Relaxed structures: Fm-3m Al(110) on I23 Bi12SiO20(110)

6 cells of Al(110) on 1 of Bi12SiO20(110), with [1-10] along [1-1-1]; the film is strained by +3.4% and +3.4% in the plane and −2.1% along its normal. The learned potential PET-MAD placed the film on the substrate, for up to three pairs of terminations. DFT then relaxed up to 6 Å on each side of the interface, with the rest of the substrate held and the rest of the film rigid, and the same atoms of each slab alone.

The interface (Al54Bi36O60Si3), relaxed in r2SCAN+rVV10:
153
Lattice="8.7209 0 0 -2.907 8.2222 0 0 0 48" pbc="T T F"
Bi 3.47 3.193 7.294
O 1.594 1.888 7.587
O 2.06 4.567 7.893
O 1.916 7.924 7.977
O -1.049 3.575 8.112
Bi 2.667 0.115 8.445
Bi 6.585 5.397 8.489
O 4.858 4.258 8.638
O 3.645 1.928 9.084
Bi 0.708 3.273 9.1
Bi 2.714 6.467 9.215
O 5.262 7.287 9.352
Bi 5.87 1.79 9.579
O 0.634 5.914 9.736
O 1.657 0.064 10.505
O 8.099 1.466 10.614
O 6.916 5.017 10.574
Si 5.796 8.161 10.607
O 2.391 8.221 10.674
O 5.286 2.652 11.448
Bi 5.056 4.82 11.744
Bi -0.099 6.056 11.669
Bi 2.805 1.995 11.977
O 5.399 7.436 12.027
O 0.613 4.079 12.243
O 2.278 6.166 12.491
Bi 2.863 8.155 12.786
Bi -0.752 2.686 12.993
O 3.639 0.459 13.14
O 6.441 4.747 13.328
O 1.147 1.623 13.432
O 3.534 3.505 13.379
Bi -1.986 7.75 14.133
Bi 2.155 4.822 14.231
O 4.054 5.734 14.932
O 7.941 0.389 14.985
O -0.579 3.543 15.036
O 2.127 7.695 15.224
Bi 5.69 4.297 15.371
Bi 3.827 1.306 15.577
O 2.127 0.138 15.897
O 6.546 6.062 16.085
O 2.357 3.333 16.395
Bi 3.828 7.388 16.396
Bi -0.044 2.27 16.602
Bi -0.044 6.019 16.718
O 6.546 1.701 16.881
O 4.054 0.866 17.742
O -0.535 4.111 17.742
Si 2.907 4.111 17.742
O 4.557 4.111 17.742
O 2.357 5.667 17.742
O -0.579 6.739 18.604
Bi 5.69 1.965 18.767
Bi 2.155 0.715 18.883
O 2.357 3.333 19.09
Bi 5.69 6.071 19.089
O 3.534 8.193 19.399
O -0.579 2.051 19.587
Bi -0.044 4.044 19.907
Bi 2.155 6.797 20.113
O 6.546 4.57 20.261
O 3.534 0.635 20.449
O -2.28 7.616 20.5
O 4.054 5.734 20.552
Bi 3.828 3.639 21.254
Bi 7.969 0.711 21.351
O 1.147 1.623 22.053
O 2.127 4.5 22.105
O 2.328 7.654 22.156
O -0.78 3.584 22.345
Bi 2.783 0.186 22.492
Bi 6.734 5.417 22.698
O 5.029 4.231 23.007
O 3.628 1.953 23.243
O 5.374 7.502 23.422
Bi 0.946 3.286 23.51
Bi 2.806 6.321 23.716
Bi 5.742 1.909 23.777
O 0.676 5.799 23.907
O 5.261 0.035 24.825
O 6.825 5.106 24.865
Si 5.827 8.116 24.866
O 8.139 1.438 24.985
O -1.274 8.166 25.031
O 5.598 2.643 25.741
Bi -0.071 5.979 25.89
O 0.45 3.862 26.14
Bi 5.132 4.765 26.139
O 5.072 7.243 26.055
O 2.363 6.006 26.245
Bi 2.749 1.748 26.626
Bi 3.009 7.868 26.842
Bi 7.808 2.553 26.934
O 0.64 8.204 27.513
O 6.673 4.706 27.608
O 1.064 1.682 27.96
O 3.894 2.77 28.104
Bi 1.948 5.148 28.823
Al 0.162 7.367 29.013
Al -1.912 5.582 29.151
Al 1.034 2.101 29.692
Al 4.195 2.317 29.747
Al 4.275 6.319 29.937
Al 6.948 2.195 30.069
Al 5.392 0.114 31.094
Al -0.295 4.259 31.147
Al 2.554 0.334 31.246
Al 8.382 0.164 31.254
Al 2.627 4.185 31.337
Al 5.541 4.259 31.264
Al -1.767 6.338 32.518
Al 1.103 6.328 32.524
Al 1.099 2.249 32.604
Al 4.036 2.221 32.604
Al 3.993 6.32 32.611
Al 6.922 2.194 32.674
Al 5.428 0.149 33.949
Al 2.562 0.164 33.985
Al 8.374 0.155 33.972
Al -0.346 4.295 33.959
Al 2.557 4.266 34.002
Al 5.461 4.29 33.96
Al 1.095 2.215 35.325
Al 4.002 2.215 35.325
Al 6.909 2.215 35.325
Al -1.812 6.326 35.325
Al 1.095 6.326 35.325
Al 4.002 6.326 35.325
Al 2.547 0.157 36.728
Al 5.454 0.157 36.728
Al 8.361 0.157 36.728
Al -0.36 4.269 36.728
Al 2.547 4.269 36.728
Al 5.454 4.269 36.728
Al 1.092 2.214 38.053
Al 3.999 2.214 38.053
Al 6.906 2.214 38.053
Al -1.815 6.325 38.053
Al 1.092 6.325 38.053
Al 3.999 6.325 38.053
Al 2.544 0.159 39.526
Al 5.451 0.159 39.526
Al 8.358 0.159 39.526
Al -0.363 4.27 39.526
Al 2.544 4.27 39.526
Al 5.451 4.27 39.526
Al 1.091 2.213 40.761
Al 3.998 2.213 40.761
Al 6.905 2.213 40.761
Al -1.816 6.324 40.761
Al 1.091 6.324 40.761
Al 3.998 6.324 40.761

The strained slab of Fm-3m Al(110) alone (Al54), relaxed in r2SCAN+rVV10:
54
Lattice="8.7209 0 0 -2.907 8.2222 0 0 0 24" pbc="T T F"
Al 1.089 2.192 6.566
Al 3.997 2.192 6.566
Al 6.903 2.192 6.566
Al -1.817 6.303 6.566
Al 1.09 6.303 6.566
Al 3.996 6.303 6.566
Al 2.544 0.137 7.839
Al 5.45 0.137 7.839
Al 8.357 0.137 7.839
Al -0.364 4.248 7.839
Al 2.543 4.247 7.839
Al 5.45 4.247 7.839
Al 1.09 2.192 9.279
Al 3.998 2.192 9.279
Al 6.905 2.192 9.279
Al -1.816 6.303 9.279
Al 1.091 6.303 9.279
Al 3.998 6.304 9.279
Al 2.545 0.137 10.59
Al 5.452 0.137 10.59
Al 8.358 0.137 10.59
Al -0.362 4.248 10.59
Al 2.544 4.248 10.59
Al 5.452 4.248 10.59
Al 1.092 2.192 11.994
Al 3.999 2.192 11.994
Al 6.906 2.192 11.994
Al -1.815 6.303 11.994
Al 1.092 6.303 11.994
Al 3.999 6.303 11.994
Al 2.544 0.135 13.397
Al 5.451 0.135 13.397
Al 8.358 0.135 13.397
Al -0.363 4.246 13.397
Al 2.544 4.246 13.397
Al 5.451 4.246 13.397
Al 1.09 2.191 14.722
Al 3.997 2.191 14.722
Al 6.904 2.191 14.722
Al -1.817 6.303 14.722
Al 1.09 6.303 14.722
Al 3.997 6.303 14.722
Al 2.541 0.137 16.195
Al 5.448 0.137 16.195
Al 8.355 0.137 16.195
Al -0.366 4.248 16.195
Al 2.541 4.248 16.195
Al 5.448 4.248 16.195
Al 1.089 2.191 17.43
Al 3.996 2.191 17.43
Al 6.903 2.191 17.43
Al -1.818 6.302 17.43
Al 1.089 6.302 17.43
Al 3.996 6.302 17.43
